Relaxed structures from a DFT study of interstitial H near the interface of Si3N4 on Si(001)

They can include metastable forms and reference structures, such as a clean host or a free molecule. Learned potentials proposed many of the starting structures, and made any amorphous part.

A periodic cell (H37N144Si326, charge -1), relaxed in HSE06:
507
Lattice="11.5491 11.5491 0 -11.5491 11.5491 0 0.5542 0.4135 28.1478" pbc="T T T"
Si -4.987 8.933 0.042
Si 6.557 8.917 -0.001
N -4.664 15.083 0.034
N 6.883 15.068 0.047
N -0.131 5.017 0.107
N -4.99 10.618 0.143
N 6.551 10.612 0.116
N -0.11 16.539 0.128
H 0.098 5.99 0.264
H 0.099 17.521 0.254
N -7.512 15.442 0.444
N 4.06 15.486 0.479
N -7.394 11.749 0.59
N 4.162 11.751 0.582
Si -1.83 11.992 0.815
Si 9.71 11.994 0.807
Si -1.61 4.548 0.977
Si -1.826 8.463 0.972
Si -1.604 16.078 0.992
Si -1.835 20.023 0.952
Si 2.506 3.445 1.118
Si -9.005 11.515 1.246
Si 2.558 11.501 1.248
Si 2.507 15.001 1.157
Si -5.923 15.346 1.178
Si 5.66 15.336 1.226
Si 2.82 7.716 1.327
Si -5.904 11.401 1.425
Si 5.65 11.377 1.414
Si 2.825 19.263 1.359
Si 5.205 7.801 1.492
Si -6.331 7.822 1.567
Si -1.58 2.361 2.219
Si -1.574 13.904 2.233
Si 2.136 5.65 2.33
Si -1.768 6.381 2.377
Si 2.134 17.198 2.357
Si -1.773 17.932 2.366
Si -5.653 5.796 2.521
Si -1.91 10.195 2.493
Si 9.63 10.195 2.489
Si -5.663 17.348 2.477
Si -9.384 9.633 2.589
Si 2.171 9.619 2.59
Si 5.998 13.441 2.577
Si -5.556 13.47 2.562
Si 2.28 13.342 2.714
Si -9.281 13.358 2.701
Si 5.717 9.629 2.916
Si -5.829 9.668 2.945
Si 0.199 6.05 3.696
Si -3.517 13.705 3.724
Si 8.038 13.702 3.727
Si 0.185 17.599 3.701
Si 0.205 2.145 3.789
Si -3.664 6.046 3.778
Si 0.108 9.879 3.775
Si 0.213 13.69 3.797
Si -3.68 17.598 3.754
Si 0.098 21.425 3.773
Si 3.976 5.769 3.87
Si 3.975 17.313 3.896
Si -3.72 9.844 3.962
Si 7.816 9.841 3.951
Si -7.399 13.478 4.048
Si 4.157 13.469 4.064
Si -7.707 9.732 4.23
Si 3.853 9.728 4.221
Si -3.618 4.072 5.12
Si 0.184 4.107 5.11
Si 0.171 7.919 5.143
Si -3.622 15.629 5.109
Si 0.183 15.655 5.114
Si 0.169 19.468 5.145
Si 0.165 0.221 5.195
Si -3.691 7.882 5.248
Si 7.854 7.878 5.236
Si -3.655 11.818 5.229
Si 0.169 11.768 5.202
Si 7.895 11.81 5.227
Si 3.954 7.69 5.311
Si -7.501 15.477 5.292
Si 4.051 15.468 5.307
Si 3.952 19.244 5.322
Si -7.543 11.674 5.494
Si 4.011 11.661 5.499
Si -1.719 4.055 6.518
Si -1.725 15.606 6.514
Si 2.066 4.031 6.559
Si -5.617 7.836 6.603
Si 2.028 7.843 6.61
Si 5.931 7.834 6.595
Si -1.735 7.855 6.556
Si -1.74 11.727 6.603
Si 9.809 11.724 6.601
Si -5.531 15.58 6.555
Si 2.064 15.578 6.566
Si 6.023 15.577 6.564
Si -1.741 19.402 6.552
Si 2.023 19.393 6.616
Si -5.537 11.734 6.687
Si 2.018 11.748 6.692
Si 6.016 11.731 6.689
Si -9.535 11.752 6.688
Si -1.738 2.147 7.917
Si -1.737 5.945 7.939
Si -1.741 13.7 7.917
Si -1.739 17.494 7.937
Si 2.038 2.155 7.985
Si -5.582 5.929 7.962
Si 2.054 5.931 7.959
Si 5.966 5.929 7.958
Si 5.972 9.75 7.975
Si -9.481 9.767 7.975
Si -5.578 9.755 7.976
Si -1.743 9.766 7.954
Si 2.069 9.763 7.976
Si 9.805 9.763 7.951
Si -5.575 13.698 7.978
Si 2.038 13.701 7.988
Si 5.977 13.693 7.983
Si 2.054 17.48 7.963
Si 0.136 2.15 9.348
Si -3.663 5.948 9.314
Si 0.162 5.932 9.338
Si 4.008 5.957 9.285
Si -3.666 9.74 9.341
Si 7.883 9.737 9.34
Si -7.531 9.775 9.307
Si 4.019 9.773 9.306
Si -7.543 13.705 9.294
Si -3.645 13.702 9.316
Si 0.134 13.7 9.348
Si 4.007 13.704 9.296
Si 7.909 13.699 9.318
Si -3.665 17.496 9.312
Si 0.16 17.481 9.338
Si 4.008 17.506 9.288
Si 0.167 9.745 9.352
Si 0.166 21.293 9.351
Si -7.535 11.736 10.595
Si -3.663 11.735 10.601
Si 0.163 11.726 10.624
Si 4.014 11.734 10.595
Si 7.889 11.732 10.602
Si 11.714 11.724 10.626
Si -3.672 4.066 10.716
Si 0.163 4.06 10.742
Si 3.995 4.072 10.681
Si -3.681 7.82 10.741
Si 0.174 7.818 10.748
Si 4.012 7.846 10.7
Si 7.869 7.818 10.74
Si -3.674 15.616 10.716
Si 0.162 15.61 10.743
Si 3.996 15.62 10.683
Si 0.175 19.366 10.748
Si 4.012 19.396 10.701
Si -5.604 11.775 11.922
Si 5.948 11.773 11.921
Si -1.756 11.676 11.963
Si 9.795 11.673 11.965
Si -9.449 11.755 11.957
Si 2.099 11.758 11.954
Si -5.639 15.637 12.044
Si 5.912 15.636 12.044
Si -1.756 4.073 12.091
Si 2.106 4.081 12.097
Si -5.634 7.831 12.102
Si -1.758 7.788 12.11
Si 2.115 7.832 12.122
Si 5.915 7.829 12.101
Si -1.757 15.623 12.091
Si 2.107 15.631 12.096
Si -1.757 19.334 12.109
Si 2.116 19.381 12.123
Si -5.577 9.874 13.277
Si 2.068 9.861 13.326
Si 5.976 9.872 13.275
Si -1.747 13.611 13.265
Si 9.803 13.609 13.265
Si -5.671 13.679 13.314
Si 5.881 13.677 13.313
Si 2.071 21.408 13.332
Si 2.143 2.104 13.354
Si -1.763 9.766 13.353
Si 9.792 9.76 13.355
Si 2.142 13.655 13.352
Si -1.753 5.92 13.593
Si 2.133 5.932 13.602
Si 5.877 5.915 13.563
Si -1.753 17.469 13.595
Si 2.135 17.482 13.602
Si 5.878 17.463 13.561
Si -3.699 13.577 14.527
Si 7.852 13.572 14.528
Si 0.174 2.025 14.591
Si -7.506 10.025 14.573
Si 4.042 10.027 14.562
Si 0.173 13.58 14.592
Si -3.695 9.748 14.681
Si 7.861 9.742 14.679
Si 0.149 9.789 14.708
Si 0.154 21.329 14.715
Si -7.527 13.747 14.793
Si 4.023 13.747 14.788
Si -3.742 5.847 14.923
Si -3.743 17.397 14.924
Si 0.204 5.928 14.985
Si 0.207 17.477 14.986
Si 4.019 5.927 15.113
Si 4.021 17.476 15.113
Si -3.712 11.733 15.926
Si 7.848 11.726 15.925
Si -7.44 8.223 15.973
Si 4.104 8.227 15.963
Si 0.086 11.735 16.017
Si 11.64 11.729 16.019
Si 0.165 3.791 16.095
Si -3.785 7.873 16.145
Si 7.769 7.872 16.149
Si -7.539 11.833 16.129
Si 4.012 11.832 16.119
Si -3.687 15.29 16.082
Si 0.167 15.345 16.099
Si 7.86 15.288 16.081
Si 0.271 7.99 16.236
Si 0.283 19.53 16.248
Si -7.557 15.358 16.58
Si 3.994 15.358 16.573
H -1.95 9.821 17.107
H 9.617 9.808 17.129
Si -1.755 3.151 17.282
Si -1.82 8.333 17.303
Si -1.873 12.243 17.276
Si 9.685 12.229 17.284
Si -1.753 14.712 17.29
Si -1.81 19.867 17.313
Si 2.336 8.692 17.379
Si -5.528 11.711 17.401
Si 6.026 11.706 17.387
Si -9.561 11.79 17.398
Si 1.99 11.798 17.387
Si 2.349 20.232 17.398
Si -5.651 8.533 17.462
Si 5.893 8.534 17.451
Si 1.805 3.311 17.729
Si -5.379 14.76 17.653
Si 6.167 14.763 17.652
Si 1.811 14.869 17.732
N -5.47 10.134 18.172
N 6.077 10.134 18.163
N 2.105 10.257 18.241
N -9.44 10.25 18.255
N 1.627 1.643 18.473
N 2.741 7.44 18.52
N -5.283 13.105 18.477
N 6.279 13.101 18.46
N 1.638 13.199 18.467
N 2.771 18.984 18.546
N -5.904 7.378 18.735
N 5.624 7.379 18.713
H -5.171 6.681 18.812
H 6.355 6.683 18.808
N -1.745 3.993 18.868
N 1.325 4.523 18.931
H 0.012 7.183 18.853
H -4.736 10.096 18.887
H 6.806 10.092 18.883
N -1.736 15.549 18.881
N -4.888 15.878 18.94
N 6.651 15.88 18.947
N 1.338 16.081 18.943
H 0.04 18.749 18.89
N 3.992 5.104 19.392
Si 4.148 6.844 19.388
N -0.421 9.903 19.399
Si 9.944 11.146 19.4
Si -1.617 11.168 19.386
N 4.021 16.645 19.436
Si 4.175 18.38 19.411
N -0.403 21.432 19.44
Si 1.328 7.332 19.508
Si 1.36 18.886 19.54
Si -1.725 8.729 19.613
Si -1.712 20.257 19.625
Si -3.32 4.065 19.672
Si -3.318 15.613 19.684
Si -0.221 4.243 19.756
Si 1.237 10.16 19.77
Si -0.211 15.793 19.771
Si 1.258 21.704 19.795
Si 0.795 1.37 20.045
Si 0.806 12.919 20.036
N -2.782 10.091 20.131
N 8.771 10.068 20.126
Si 2.464 4.905 20.25
N -0.853 12.428 20.189
N 10.687 12.413 20.215
Si 6.426 13.24 20.223
Si -5.122 13.265 20.241
Si 5.374 15.848 20.195
Si -6.187 15.891 20.164
Si 2.475 16.445 20.268
H -1.466 13.194 20.443
H 10.069 13.187 20.427
N 1.582 8.731 20.52
N 1.646 20.283 20.548
N -3.689 14.163 20.617
N 7.835 14.173 20.615
N 0.51 2.926 20.652
N -6.4 14.305 20.75
N 5.118 14.253 20.712
N 0.539 14.475 20.656
N 1.715 6.337 20.79
N -9.934 11.545 20.804
N 1.611 11.536 20.793
N 1.745 17.884 20.818
H 4.02 10.243 20.881
H -7.529 10.269 20.896
N -2.245 7.771 20.983
H -5.406 8.702 21.041
N -2.24 19.302 20.994
N -3.149 5.051 21.083
N 4.102 7.232 21.138
H 6.137 8.662 21.053
N -3.135 16.577 21.109
N 4.156 18.719 21.183
N -0.6 5.061 21.265
N -0.591 16.595 21.294
Si 2.528 7.74 21.506
N -5.542 12.145 21.533
N 6.011 12.112 21.512
N -5.799 16.823 21.521
H -4.989 17.419 21.529
Si 2.581 19.272 21.533
H -5.012 5.783 21.602
Si -3.183 9.229 21.607
Si 8.366 9.214 21.605
Si -1.946 6.156 21.684
N 6.641 9.227 21.733
N -4.909 9.254 21.736
N 5.788 16.657 21.662
Si -1.946 17.694 21.714
N 3.107 4.411 21.795
N 3.105 15.93 21.813
N -7.539 10.426 21.903
N 4.007 10.407 21.886
Si -0.286 3.489 22.044
Si -3.166 15.105 22.002
Si 8.323 15.138 21.992
Si -0.268 15.011 22.051
Si 4.269 5.789 22.185
Si -8.875 11.505 22.236
Si 2.669 11.476 22.226
Si 4.906 13.336 22.167
Si -6.64 13.375 22.197
Si 4.294 17.254 22.214
Si -5.828 10.601 22.31
Si 5.717 10.571 22.305
N -1.749 2.766 22.374
N 3.191 13.125 22.359
N -8.36 13.157 22.366
N -1.707 14.236 22.361
H 0.045 8.743 22.495
H 0.053 20.253 22.459
Si 2.532 3.151 22.84
H -0.515 11.546 22.821
H 11.03 11.57 22.811
Si 2.535 14.656 22.837
N -0.243 7.947 23.048
N -0.235 19.482 23.048
N 2.393 8.095 23.093
N 2.416 19.635 23.117
N 0.845 3.066 23.212
N -2.568 9.539 23.238
N 8.99 9.543 23.225
N 0.858 14.59 23.221
N -2.267 6.419 23.415
N -2.288 17.985 23.441
H -5.531 15.878 23.504
N -3.4 15.35 23.716
N 8.016 15.354 23.7
Si -1.727 8.079 23.833
N 2.11 10.841 23.797
N -9.446 10.859 23.802
N -0.645 11.51 23.829
N 10.898 11.531 23.818
N 5.457 13.566 23.825
Si -1.722 19.636 23.832
N 4.234 6.008 23.906
Si 1.112 7.426 23.936
N -3.303 12.49 23.895
N 8.237 12.491 23.869
N -6.107 13.566 23.871
Si -2.367 13.93 23.913
Si 9.126 13.958 23.902
N 4.234 17.493 23.92
Si 1.119 18.978 23.945
N -5.468 10.82 24.02
N 6.068 10.803 24.013
N 1.398 5.795 24.102
N 1.384 17.339 24.119
Si -2.308 11.069 24.202
Si 9.238 11.077 24.186
Si 2.685 9.246 24.301
H 4.429 19.482 24.252
Si 2.669 20.817 24.309
N 3.109 3.557 24.382
H 4.409 7.84 24.378
N 3.107 15.068 24.38
Si -3.147 5.319 24.48
Si -4.944 12.429 24.477
Si 6.601 12.409 24.456
Si -3.123 16.873 24.539
H 0.656 5.274 24.558
Si -5.887 16.763 24.571
H 0.629 16.824 24.561
N -7.247 8.839 24.692
N 4.306 8.81 24.686
Si 0.465 2.769 24.837
Si 2.891 5.254 24.763
Si 0.821 11.534 24.78
Si 0.495 14.287 24.848
Si 2.85 16.741 24.76
Si 0.806 23.107 24.777
N -4.496 6.287 24.897
Si 5.504 17.183 25.026
N -4.546 17.733 24.996
N -1.244 2.531 25.059
N -1.203 14.036 25.084
Si 4.488 14.327 25.081
Si -7.089 14.356 25.13
N 1.408 8.448 25.312
Si 5.578 9.726 25.299
Si -5.98 9.768 25.296
N 1.406 20.006 25.318
N 1.305 1.499 25.533
N 1.339 13.02 25.537
N -1.438 19.954 25.546
N -1.444 8.397 25.555
N 5.251 15.681 25.796
N 0.411 4.103 25.903
N -2.734 10.823 25.875
N 8.804 10.817 25.85
N 0.445 15.622 25.912
N -6.351 15.729 25.85
N -2.426 4.884 26.013
N -2.367 16.41 26.038
N 0.345 22.281 26.149
Si -1.223 3.73 26.248
N 0.354 10.718 26.155
N -4.964 12.541 26.219
N 6.59 12.545 26.195
N -4.558 8.826 26.294
N 6.989 8.795 26.271
Si 0.123 9.042 26.257
Si 8.802 9.197 26.336
N -7.625 13.256 26.336
N 3.954 13.263 26.328
Si -1.19 15.242 26.271
Si 0.111 20.606 26.253
Si -2.721 9.213 26.367
N 2.824 5.382 26.494
Si 6.677 6.987 26.51
Si -4.768 7.062 26.452
N -6.782 10.562 26.542
N 4.775 10.554 26.529
N 2.838 16.874 26.501
N 5.205 18.057 26.573
N 5.165 6.689 27.033
H -7.509 10.024 26.99
H 4.066 10.007 26.997
Si 8.008 11.912 27.037
Si -6.508 12.167 27.02
Si 5.06 12.153 27.01
Si 2.338 13.248 26.953
Si -9.243 13.269 26.952
Si 4.48 5.194 27.083
Si -3.541 11.921 27.057
Si 4.462 16.598 27.08
Si 1.447 4.595 27.152
Si 1.45 16.103 27.178
H -1.289 3.239 27.627
Si -2.953 5.073 27.684
N -3.754 6.57 27.703
H -1.219 14.759 27.653
Si -2.935 16.63 27.692
N -3.678 18.135 27.671
Si 0.457 11.07 27.833
Si 0.448 22.627 27.829
N 2.059 3.186 27.928
N -2.506 12.857 27.921
N 9.036 12.854 27.908
N 8.852 9.01 28.048
N 0.051 9.25 28.025
N -9.519 11.887 28.008
N 2.045 11.874 28.01
N 2.096 14.714 27.952
H -3.069 18.873 27.997
N 0.058 20.807 28.021
H -3.16 7.301 28.081
H 2.942 8.354 28.07
N -2.704 8.982 28.073
H -3.78 14.529 28.121
H 7.775 14.514 28.136
H 3 19.859 28.077
